Relaxed structures from a DFT study of these cases:
- an O vacancy with added 2 H near the interface of amorphous HfO2 on amorphous InGaZn4O7
- an O vacancy near the interface of amorphous HfO2 on amorphous InGaZn4O7

They can include metastable forms and reference structures, such as a clean host or a free molecule. Learned potentials proposed many of the starting structures, and made any amorphous part.

A periodic cell (Ga11H2Hf40In11O156Zn44, charge +2), relaxed in r2SCAN:
264
Lattice="11 0 0 0 11 0 0 0 26.5684" pbc="T T T"
O 4.357 8.584 0.131
O 10.907 7.117 0.566
O 2.89 6.467 0.667
In 1.54 2.526 0.772
O 6.739 8.963 0.936
O 9.702 9.507 0.901
Zn 7.323 7.111 1.136
Zn 0.131 10.813 1.061
O 6.162 5.546 1.306
Zn 5.894 1.776 1.4
O 1.286 4.455 1.431
O 1.84 9.967 1.439
Zn 2.824 8.36 1.46
O 5.16 10.966 1.534
In 7.968 10.509 1.592
O 10.894 1.596 1.981
Zn 4.421 6.032 1.951
Zn 3.31 0.043 2.142
Zn 10.172 7.958 2.193
O 7.816 1.447 2.293
O 2.656 1.866 2.414
O 5.453 3.221 2.568
O 8.944 4.138 2.613
Zn 5.519 9.15 2.553
Ga 9.327 2.368 2.722
Zn 6.968 4.36 2.654
O 8.432 7.258 2.782
O 4.211 7.806 2.854
Zn 1.494 5.172 3.173
O 3.471 5.407 3.573
O 0.15 6.524 3.629
O 7.056 9.957 3.588
Zn 1.006 1.845 3.673
In 3.768 3.21 3.693
O 10.263 9.186 3.923
O 4.017 10.589 4.004
In 9.102 5.697 4.084
Zn 5.818 0.282 4.356
O 1.752 3.517 4.396
Zn 8.22 8.662 4.409
O 9.983 1.894 4.468
O 2.204 8.387 4.549
O 7.158 4.878 4.571
Ga 3.604 7.04 4.581
Zn 10.147 10.965 4.7
Ga 0.428 7.971 4.756
O 5.053 2.082 5.021
O 1.306 0.321 5.08
Ga 2.763 10.047 5.166
Zn 6.416 3.37 5.429
O 5.081 7.398 5.638
O 8.334 7.2 5.657
O 10.114 4.968 5.839
Zn 1.098 4.674 5.862
Zn 6.585 6.173 5.993
Zn 9.606 3.071 6.064
O 2.42 6.118 6.147
O 8.958 10.468 6.145
O 6.055 10.864 6.363
Ga 1.243 1.347 6.639
O 0.153 7.965 6.578
Zn 5.427 9.004 6.634
O 7.816 2.447 6.715
Zn 4.713 1.304 6.751
O 5.481 4.57 6.82
O 0.489 2.979 6.895
O 3.301 9.494 6.894
Ga 7.714 0.542 6.955
Zn 3.787 5.302 7.271
In 9.562 6.572 7.296
O 2.907 1.129 7.429
Zn 10.225 9.59 7.357
Zn 2.045 7.705 7.497
O 0.265 0.244 7.763
O 7.791 5.494 7.955
O 6.428 8.361 8.238
O 5.321 2.058 8.442
In 6.684 3.671 8.369
Ga 2.676 10.464 8.493
Zn 0.752 3.907 8.657
O 2.724 4.125 8.65
O 10.857 5.638 8.729
O 3.595 6.917 8.655
O 7.755 0.332 8.778
O 9.44 8.423 8.752
O 1.563 9.035 8.947
Zn 3.397 2.371 9.164
Zn 4.688 8.39 9.272
Ga 0.314 0.976 9.465
In 6.843 6.518 9.471
O 4.241 10.248 9.632
Zn 5.702 0.698 9.749
In 7.728 9.422 9.744
O 10.771 2.663 9.795
O 2.111 0.798 9.894
O 5.484 4.947 9.961
In 3.422 5.506 10.185
In 10.949 8.979 10.305
Zn 8.285 1.394 10.435
O 7.416 3.153 10.408
Ga 10.369 5.904 10.446
O 10.182 10.953 10.437
O 6.14 8.088 10.717
O 8.496 6.141 10.811
O 4.272 2.014 10.962
O 6.899 0.029 11.141
O 0.43 7.182 11.244
Zn 5.609 3.438 11.343
O 8.952 8.957 11.472
In 3.385 10.929 11.539
Zn 8.429 4.306 11.624
O 2.465 4.445 11.655
Zn 10.805 2.661 11.751
O 10.432 4.577 11.752
O 3.801 6.959 11.859
O 1.678 9.752 12.019
Zn 2.072 7.865 12.146
Zn 9.38 10.701 12.244
O 9.076 1.682 12.329
Zn 2.768 2.633 12.266
Ga 5.265 7.979 12.341
Zn 8.402 7.386 12.387
O 4.754 9.691 12.88
O 1.035 1.874 12.969
Zn 6.39 10.928 12.991
O 5.145 4.158 13.154
Zn 3.354 5.237 13.23
Zn 0.264 5.573 13.203
O 6.655 7.22 13.321
O 3.692 1.08 13.402
O 8.143 4.223 13.571
O 1.858 6.594 13.703
Zn 1.081 10.906 13.658
O 6.513 1.754 13.839
O 9.594 6.644 13.818
Ga 8.256 2.389 13.874
Zn 6.46 5.279 13.943
O 10.238 10.089 13.868
O 2.901 3.455 14.288
O 7.333 9.802 14.312
Zn 10.32 8.264 14.507
Zn 3.983 10.55 14.635
Hf 4.759 2.462 14.657
O 10.819 4.265 14.735
O 4.529 7.433 14.91
O 2.279 9.652 14.852
Hf 1.162 2.778 14.976
O 9.32 1.636 15.219
Hf 2.421 7.683 15.346
Hf 6.769 8.102 15.35
Hf 9.186 5.3 15.412
O 1.13 0.874 15.537
Hf 8.913 10.545 15.454
O 7.178 6.068 15.634
H 4.707 6.765 15.645
O 0.523 7.674 15.933
O 4.752 0.785 15.986
H 2.716 5.834 15.986
O 8.679 8.386 15.975
O 4.962 3.82 16.115
O 8.063 3.828 16.23
O 7.566 0.482 16.627
O 10.44 9.951 16.599
O 1.814 3.35 16.822
O 5.852 9.019 16.884
Hf 1.437 10.345 16.913
O 5.031 6.27 17.134
O 2.855 8.694 17.132
O 9.706 6.028 17.196
Hf 8.694 2.177 17.276
Hf 3.316 4.705 17.441
Hf 6.487 4.722 17.434
Hf 10.258 7.971 17.582
Hf 5.797 0.112 17.674
O 1.953 0.765 18.124
O 10.163 3.527 18.085
Hf 4.411 7.883 18.165
O 10.085 0.997 18.258
O 7.173 2.865 18.359
Hf 0.834 2.338 18.527
O 4.854 4.201 18.647
O 2.918 6.311 18.647
O 0.595 9.251 18.574
O 7.566 5.841 18.766
O 8.794 8.646 18.874
O 4.658 9.878 18.875
O 7.36 0.247 19.069
O 5.027 1.468 19.206
O 2.251 3.84 19.237
Hf 9.468 5.148 19.248
O 0.153 6.778 19.287
Hf 9.22 10.63 19.604
O 5.539 7.458 19.836
Hf 4.102 3.205 20.222
Hf 1.702 5.634 20.293
Hf 7.593 7.702 20.285
Hf 7.12 1.993 20.37
O 8.576 3.643 20.405
O 0.542 1.979 20.488
Hf 1.03 8.803 20.455
Hf 4.304 10.937 20.539
O 2.345 10.315 20.619
O 8.909 1.149 20.847
O 10.853 4.66 20.772
O 8.872 6.403 20.977
O 2.543 7.516 20.989
O 10.77 10.316 21.01
O 3.291 1.624 21.207
O 5.831 3.405 21.161
O 8.248 9.513 21.241
O 3.412 4.859 21.357
O 6.074 0.526 21.459
Hf 9.956 2.765 21.595
Hf 4.643 7.329 21.723
O 4.681 9.411 21.847
Hf 1.513 0.753 21.887
O 10.904 7.891 22.044
O 6.666 7.953 22.17
O 1.285 5.767 22.451
O 5.709 5.854 22.636
Hf 10.066 5.938 22.603
O 7.777 2.517 22.683
Hf 6.551 10.008 22.698
O 1.502 2.991 22.81
Hf 9.903 9.821 22.893
O 10.734 1.08 22.971
Hf 6.454 4.044 23.038
O 1.384 9.683 22.999
O 10.18 3.931 23.251
Hf 2.724 4.402 23.282
O 3.612 7.388 23.444
Hf 1.567 7.625 23.405
O 8.191 5.454 23.523
O 8.247 10.83 23.548
O 4.529 3.411 23.614
O 2.432 0.837 23.749
O 8.859 8.176 23.739
Hf 7.051 7.078 24.13
O 5.681 0.582 24.239
Hf 0.365 2.425 24.519
O 10.93 6.728 24.503
O 6.072 8.907 24.509
Hf 7.696 1.447 24.642
Hf 4.045 1.783 24.845
O 2.399 5.685 24.839
O 10.668 9.746 24.829
O 7.089 3.51 25.015
Zn 9.032 4.118 24.981
Hf 1.779 10.381 25.015
O 9.454 2.064 25.186
O 2.316 2.984 25.346
O 5.558 6.076 25.255
O 2.07 8.379 25.257
Hf 3.867 7.122 25.497
O 10.906 4.11 25.741
Hf 9.821 8.104 25.672
O 3.612 10.99 25.817
O 8.14 7.04 25.924
O 0.824 0.919 26.036
Hf 5.521 10.146 26.102
O 7.229 0.382 26.326
Zn 5.825 4.362 26.308
O 4.954 2.597 26.412
Hf 1.032 5.655 26.396

A periodic cell (Ga11H2Hf40In11O156Zn44, charge +2), relaxed in r2SCAN:
264
Lattice="11 0 0 0 11 0 0 0 26.5684" pbc="T T T"
O 4.348 8.601 0.145
O 10.909 7.131 0.575
O 2.883 6.482 0.678
In 1.546 2.534 0.766
O 6.736 8.97 0.942
O 9.697 9.519 0.908
Zn 7.322 7.119 1.147
Zn 0.128 10.823 1.057
O 6.162 5.552 1.312
Zn 5.901 1.787 1.398
O 1.293 4.46 1.426
O 1.833 9.976 1.443
Zn 2.819 8.368 1.481
O 5.167 10.978 1.544
In 7.964 10.515 1.604
O 10.894 1.606 1.977
Zn 4.42 6.034 1.952
Zn 3.311 0.05 2.126
Zn 10.163 7.967 2.198
O 7.815 1.452 2.304
O 2.659 1.873 2.406
O 5.458 3.224 2.576
O 8.944 4.141 2.619
Zn 5.519 9.151 2.563
Ga 9.328 2.372 2.726
Zn 6.97 4.367 2.659
O 8.427 7.264 2.792
O 4.216 7.803 2.861
Zn 1.493 5.166 3.172
O 3.47 5.402 3.57
O 0.146 6.508 3.632
O 7.055 9.958 3.596
Zn 1.008 1.844 3.662
In 3.768 3.21 3.692
O 10.271 9.176 3.919
O 4.013 10.584 3.987
In 9.098 5.701 4.091
Zn 5.808 0.282 4.349
O 1.751 3.511 4.397
Zn 8.225 8.676 4.438
O 9.983 1.887 4.471
O 2.202 8.372 4.531
O 7.157 4.876 4.579
Ga 3.607 7.03 4.584
Zn 10.161 10.957 4.693
Ga 0.429 7.956 4.753
O 5.048 2.076 5.02
O 1.303 0.314 5.061
Ga 2.757 10.036 5.142
Zn 6.417 3.361 5.421
O 5.081 7.38 5.647
O 8.335 7.195 5.668
O 10.108 4.961 5.845
Zn 1.091 4.669 5.861
Zn 6.589 6.162 6.011
Zn 9.601 3.065 6.063
O 2.421 6.107 6.146
O 8.955 10.427 6.117
O 6.043 10.855 6.357
Ga 1.238 1.346 6.618
O 0.155 7.948 6.573
Zn 5.425 8.99 6.638
O 7.809 2.428 6.705
Zn 4.711 1.306 6.751
O 5.473 4.542 6.823
Ga 7.718 0.518 6.918
O 0.486 2.974 6.893
O 3.296 9.477 6.863
Zn 3.785 5.289 7.271
In 9.559 6.56 7.306
O 2.9 1.119 7.405
Zn 10.233 9.571 7.352
Zn 2.05 7.693 7.488
O 0.243 0.245 7.732
O 7.778 5.478 7.958
O 6.439 8.346 8.235
In 6.672 3.65 8.371
Ga 2.68 10.451 8.45
O 5.299 2.037 8.471
O 7.753 0.3 8.737
Zn 0.748 3.894 8.658
O 2.721 4.107 8.652
O 10.852 5.622 8.736
O 3.599 6.911 8.651
O 9.467 8.402 8.756
O 1.558 9.036 8.92
Zn 3.393 2.354 9.179
Zn 4.705 8.376 9.282
Ga 0.3 0.96 9.437
In 6.835 6.487 9.489
Zn 5.76 0.593 9.646
O 4.244 10.245 9.569
In 7.762 9.38 9.735
O 10.76 2.645 9.791
O 2.1 0.783 9.862
O 5.467 4.913 9.966
In 3.406 5.501 10.178
In 10.986 8.967 10.325
Zn 8.306 1.371 10.402
O 7.406 3.123 10.402
O 10.172 10.934 10.41
Ga 10.374 5.892 10.456
O 6.145 8.05 10.721
O 8.5 6.125 10.82
O 4.19 2.029 11.031
O 6.946 0.001 11.082
Zn 5.593 3.405 11.343
O 0.45 7.155 11.253
O 8.971 8.936 11.482
In 3.351 10.92 11.485
Zn 8.442 4.277 11.595
O 2.392 4.471 11.641
Zn 10.791 2.647 11.75
O 10.435 4.562 11.761
O 3.797 6.928 11.858
O 1.645 9.726 11.994
Zn 2.691 2.647 12.229
Zn 2.079 7.85 12.176
Zn 9.42 10.684 12.24
O 9.078 1.656 12.304
Zn 8.4 7.38 12.407
Ga 5.242 7.969 12.362
O 4.768 9.742 12.626
Zn 6.436 10.828 12.909
O 1.023 1.855 12.97
O 5.126 4.149 13.167
Zn 3.342 5.208 13.189
Zn 0.295 5.58 13.2
O 6.637 7.172 13.31
O 3.626 0.916 13.46
O 8.153 4.177 13.549
O 6.484 1.687 13.736
O 1.907 6.591 13.745
Zn 1.073 10.911 13.682
Ga 8.233 2.34 13.838
Zn 6.516 5.255 13.836
O 9.618 6.639 13.815
O 10.206 10.084 13.897
O 2.927 3.371 14.248
O 7.213 9.748 14.348
Zn 10.354 8.25 14.544
Hf 4.7 2.188 14.553
Zn 4.095 10.213 14.569
O 10.821 4.267 14.734
O 4.54 8.118 14.766
O 2.188 9.705 14.878
Hf 1.167 2.791 14.994
O 9.24 1.607 15.208
H 4.743 4.562 15.354
Hf 9.178 5.296 15.391
Hf 2.559 7.735 15.352
Hf 6.604 8.033 15.392
Hf 8.83 10.468 15.46
O 1.041 0.925 15.588
O 7.136 6.025 15.612
H 2.857 5.823 15.904
O 4.768 0.728 15.985
O 4.91 3.863 16.002
O 0.601 7.752 15.966
O 8.643 8.361 15.954
O 8.051 3.843 16.241
O 10.376 9.971 16.643
O 7.551 0.472 16.655
O 1.823 3.398 16.826
Hf 1.397 10.333 16.889
O 5.93 9.018 17.029
O 2.903 8.724 17.138
O 9.705 6.032 17.16
O 5.056 6.301 17.151
Hf 8.687 2.174 17.252
Hf 3.252 4.793 17.51
Hf 6.526 4.779 17.468
Hf 10.246 7.975 17.552
Hf 5.8 0.096 17.711
O 1.932 0.757 18.114
O 10.166 3.54 18.074
Hf 4.455 7.917 18.178
O 10.07 1.022 18.281
O 7.166 2.868 18.349
Hf 0.825 2.332 18.521
O 4.826 4.15 18.557
O 0.614 9.219 18.571
O 2.896 6.364 18.684
O 7.585 5.85 18.762
O 8.816 8.65 18.903
O 4.637 9.897 18.928
O 7.348 0.242 19.101
O 5.032 1.48 19.231
Hf 9.501 5.156 19.241
O 2.228 3.875 19.252
O 0.129 6.727 19.271
Hf 9.219 10.642 19.605
O 5.556 7.46 19.865
Hf 4.1 3.218 20.213
Hf 1.676 5.645 20.338
Hf 7.607 7.731 20.317
Hf 7.118 2.006 20.37
O 8.577 3.651 20.398
O 0.531 1.998 20.486
Hf 1.037 8.836 20.461
O 2.342 10.343 20.645
Hf 4.302 10.965 20.575
O 10.841 4.668 20.799
O 8.902 1.156 20.859
O 8.858 6.403 20.991
O 2.523 7.53 21.039
O 10.766 10.332 21.011
O 5.83 3.44 21.141
O 3.278 1.664 21.201
O 8.249 9.529 21.265
O 3.406 4.862 21.367
O 6.072 0.553 21.487
Hf 9.94 2.777 21.6
Hf 4.646 7.35 21.742
Hf 1.502 0.785 21.895
O 4.681 9.429 21.872
O 10.903 7.891 22.034
O 6.666 7.972 22.197
O 1.278 5.762 22.475
Hf 10.052 5.953 22.62
O 7.772 2.535 22.685
O 5.705 5.87 22.653
Hf 6.552 10.028 22.72
O 1.489 2.986 22.813
Hf 9.906 9.832 22.902
O 10.728 1.089 22.986
Hf 6.449 4.058 23.037
O 1.351 9.692 23.005
O 10.168 3.94 23.263
Hf 2.719 4.394 23.298
Hf 1.571 7.634 23.398
O 8.183 5.466 23.538
O 3.617 7.41 23.462
O 4.531 3.413 23.611
O 8.25 10.844 23.567
O 2.466 0.822 23.733
O 8.867 8.181 23.746
Hf 7.047 7.093 24.149
O 5.68 0.59 24.253
Hf 0.343 2.448 24.527
O 10.935 6.744 24.511
O 6.077 8.923 24.529
Hf 7.69 1.461 24.655
Hf 4.045 1.787 24.849
O 2.405 5.691 24.848
O 10.661 9.767 24.846
O 7.077 3.522 25.017
Zn 9.019 4.138 24.996
Hf 1.775 10.392 25.011
O 9.442 2.083 25.208
O 2.31 2.996 25.325
O 5.554 6.095 25.272
O 2.067 8.394 25.255
Hf 3.861 7.139 25.51
O 10.897 4.131 25.748
Hf 9.824 8.118 25.681
O 3.605 0.007 25.835
O 8.144 7.052 25.935
O 0.825 0.938 26.03
Hf 5.516 10.159 26.118
O 7.224 0.402 26.34
Zn 5.818 4.374 26.314
O 4.943 2.612 26.419
Hf 1.031 5.671 26.399

A periodic cell (Ga11H2Hf40In11O156Zn44, charge +2), relaxed in r2SCAN:
264
Lattice="11 0 0 0 11 0 0 0 26.5684" pbc="T T T"
O 4.373 8.588 0.156
O 10.921 7.096 0.543
O 2.935 6.45 0.651
In 1.444 2.493 0.845
O 9.7 9.479 0.842
O 6.755 8.946 0.918
Zn 7.319 7.088 1.128
Zn 0.143 10.766 1.053
O 6.16 5.531 1.299
Zn 5.877 1.77 1.446
O 1.856 9.951 1.443
O 1.26 4.455 1.489
Zn 2.843 8.346 1.474
O 5.144 10.958 1.504
In 7.974 10.49 1.587
O 10.838 1.55 2.007
Zn 4.417 5.998 1.972
Zn 3.304 0.041 2.166
Zn 10.164 7.917 2.182
O 7.79 1.435 2.264
O 2.607 1.841 2.467
O 5.369 3.241 2.547
Zn 5.513 9.129 2.521
O 8.884 4.125 2.645
Ga 9.281 2.361 2.746
Zn 6.907 4.347 2.683
O 8.414 7.258 2.774
O 4.213 7.785 2.875
Zn 1.46 5.175 3.227
O 3.441 5.402 3.593
O 0.104 6.524 3.641
O 7.021 9.959 3.573
Zn 0.966 1.836 3.71
In 3.718 3.202 3.727
O 10.236 9.184 3.9
O 3.974 10.58 4.016
In 9.036 5.703 4.101
Zn 5.768 0.22 4.415
O 1.703 3.513 4.429
Zn 8.184 8.683 4.424
O 9.934 1.894 4.488
O 7.082 4.888 4.597
Ga 3.577 7.031 4.607
O 2.174 8.38 4.564
Zn 10.113 10.96 4.68
Ga 0.393 7.972 4.763
O 5.027 2.067 5.02
O 1.246 0.304 5.089
Ga 2.72 10.047 5.184
Zn 6.361 3.374 5.461
O 8.265 7.207 5.65
O 5.019 7.393 5.704
Zn 1.032 4.681 5.889
O 10.036 4.967 5.851
Zn 6.51 6.166 6.047
Zn 9.546 3.069 6.087
O 8.854 10.454 6.07
O 2.354 6.106 6.16
O 5.967 10.858 6.419
Ga 1.174 1.345 6.644
O 0.091 7.981 6.58
O 7.749 2.448 6.739
Zn 4.652 1.352 6.767
Zn 5.281 8.976 6.798
Ga 7.651 0.534 6.936
O 0.437 2.99 6.911
O 5.359 4.518 6.85
O 3.245 9.51 6.917
In 9.457 6.584 7.295
Zn 10.131 9.609 7.288
O 2.846 1.14 7.4
Zn 3.72 5.353 7.356
Zn 2.005 7.732 7.507
O 0.117 0.283 7.731
O 7.623 5.563 7.963
In 6.592 3.699 8.407
O 6.226 8.383 8.415
O 5.205 2.089 8.51
Ga 2.665 10.502 8.534
O 3.498 6.905 8.644
Zn 0.627 3.917 8.674
O 10.699 5.622 8.717
O 9.292 8.443 8.667
O 7.685 0.312 8.758
O 2.582 4.169 8.857
O 1.509 9.094 8.934
Zn 3.302 2.397 9.226
Ga 0.273 0.984 9.444
Zn 5.747 0.597 9.563
In 6.714 6.536 9.561
Zn 4.509 8.339 9.624
O 4.213 10.297 9.684
O 2.069 0.856 9.847
O 10.654 2.65 9.794
In 7.611 9.404 9.81
O 5.346 4.969 10.039
In 10.799 8.964 10.133
In 3.276 5.6 10.301
O 7.38 3.17 10.426
Ga 10.28 5.943 10.447
O 10.136 10.963 10.409
Zn 8.267 1.388 10.454
O 8.432 6.143 10.843
O 6.206 8.052 10.943
O 6.834 0.081 11.103
O 4.073 2.195 11.105
O 0.427 7.228 11.073
Zn 5.588 3.449 11.356
O 3.679 7.45 11.382
O 8.966 8.959 11.433
In 3.517 0.07 11.63
Zn 10.733 2.66 11.735
Zn 8.409 4.329 11.656
O 10.446 4.613 11.74
Zn 1.976 8.092 12.03
O 2.448 4.825 12.092
O 1.798 9.995 12.08
Zn 9.526 10.655 12.265
O 9.081 1.641 12.35
Zn 2.724 2.846 12.365
Zn 8.266 7.462 12.381
Ga 5.077 7.919 12.549
O 1.039 2.023 12.963
Zn 0.685 5.426 13.016
O 4.867 9.729 12.975
Zn 6.511 10.877 12.977
O 5.237 4.093 13.207
O 6.59 7.183 13.403
O 3.747 1.045 13.564
O 8.193 4.221 13.604
Zn 3.608 5.237 13.689
O 1.375 7.164 13.652
Zn 1.299 10.908 13.732
O 10.45 10.037 13.837
O 6.591 1.684 13.891
Ga 8.304 2.382 13.904
Zn 6.504 5.263 14.043
O 9.273 6.856 14.016
O 7.694 9.754 14.089
O 4.103 7.062 14.221
Zn 10.703 8.123 14.213
O 2.902 3.433 14.41
Hf 4.813 2.405 14.646
O 10.925 4.426 14.667
Zn 4.294 10.409 14.824
Hf 1.074 2.752 14.951
O 2.477 9.661 15.019
O 9.507 1.707 15.205
Hf 6.99 8.174 15.24
Hf 2.46 7.663 15.346
Hf 9.242 5.349 15.376
Hf 9.109 10.542 15.371
O 1.206 0.849 15.517
H 2.724 5.695 15.803
O 7.141 6.093 15.755
O 4.98 3.963 16.04
O 0.559 7.637 16.016
O 4.793 0.997 16.133
O 5.682 9.362 16.148
O 8.105 3.832 16.214
H 4.93 6.614 16.213
O 8.629 8.58 16.218
O 7.659 0.496 16.48
O 10.578 9.954 16.535
O 1.714 3.273 16.827
Hf 1.514 10.349 16.918
Hf 8.723 2.154 17.25
O 9.713 6.05 17.23
O 4.963 6.448 17.168
Hf 3.278 4.493 17.265
O 2.784 8.627 17.263
Hf 6.529 4.686 17.418
Hf 5.903 0.071 17.545
Hf 10.254 8.02 17.524
O 2.02 0.768 18.135
O 10.181 3.512 18.073
O 10.133 0.986 18.229
O 7.181 2.862 18.311
O 2.722 6.066 18.378
Hf 0.83 2.281 18.552
O 4.824 4.189 18.562
Hf 4.009 7.729 18.552
O 0.379 9.412 18.671
O 7.556 5.78 18.779
O 4.815 9.749 18.755
O 8.77 8.627 18.894
O 7.483 0.264 18.951
O 5.086 1.423 19.161
O 2.279 3.7 19.247
Hf 9.448 5.099 19.22
O 0.285 6.898 19.375
Hf 9.338 10.567 19.567
O 5.597 7.361 19.832
Hf 4.149 3.139 20.158
Hf 1.742 5.547 20.169
Hf 7.163 1.929 20.311
Hf 7.627 7.691 20.287
O 8.601 3.586 20.364
O 2.873 7.56 20.392
Hf 1.036 8.709 20.407
Hf 4.352 10.871 20.416
O 0.59 1.946 20.533
O 2.396 10.233 20.48
O 10.895 4.635 20.713
O 8.949 1.077 20.825
O 8.941 6.387 20.924
O 5.869 3.352 21.123
O 10.864 10.3 21.05
O 3.34 1.536 21.173
O 3.526 4.948 21.182
O 8.326 9.487 21.247
O 6.116 0.464 21.377
Hf 9.959 2.691 21.598
Hf 4.716 7.341 21.713
Hf 1.577 0.621 21.83
O 4.69 9.406 21.819
O 10.896 7.97 22.095
O 6.69 7.962 22.166
O 1.387 5.978 22.271
Hf 10.153 5.889 22.509
O 7.857 2.499 22.647
O 5.724 5.837 22.652
Hf 6.516 10.043 22.741
Hf 9.833 9.834 22.841
O 10.831 1.121 22.927
O 1.744 3.294 22.969
Hf 6.547 4.029 22.981
O 1.687 9.675 22.962
O 10.283 3.928 23.193
Hf 2.98 4.699 23.173
O 3.505 7.239 23.326
O 8.249 5.471 23.425
Hf 1.469 7.692 23.521
O 8.242 10.867 23.53
O 4.617 3.461 23.625
O 2.318 0.985 23.768
O 8.778 8.262 23.8
Hf 7.074 7.051 24.123
O 5.714 0.546 24.189
Hf 0.556 2.44 24.471
O 10.883 6.676 24.474
O 5.963 8.835 24.494
Hf 7.745 1.47 24.673
O 10.802 9.592 24.68
Hf 4.052 1.864 24.848
Zn 9.147 4.091 24.924
O 2.394 5.693 24.856
O 7.19 3.554 24.962
Hf 1.838 10.418 25.005
O 9.543 2.053 25.075
O 5.552 6.07 25.245
O 2.141 8.402 25.297
Hf 3.885 7.153 25.484
O 2.406 2.882 25.594
O 3.656 0.001 25.736
O 10.989 4.058 25.74
Hf 9.803 8.085 25.664
O 8.152 6.968 25.914
O 0.8 0.854 26.029
Hf 5.538 10.145 26.084
O 7.287 0.321 26.288
O 5.147 2.547 26.342
Zn 5.901 4.369 26.275
Hf 1.068 5.616 26.436
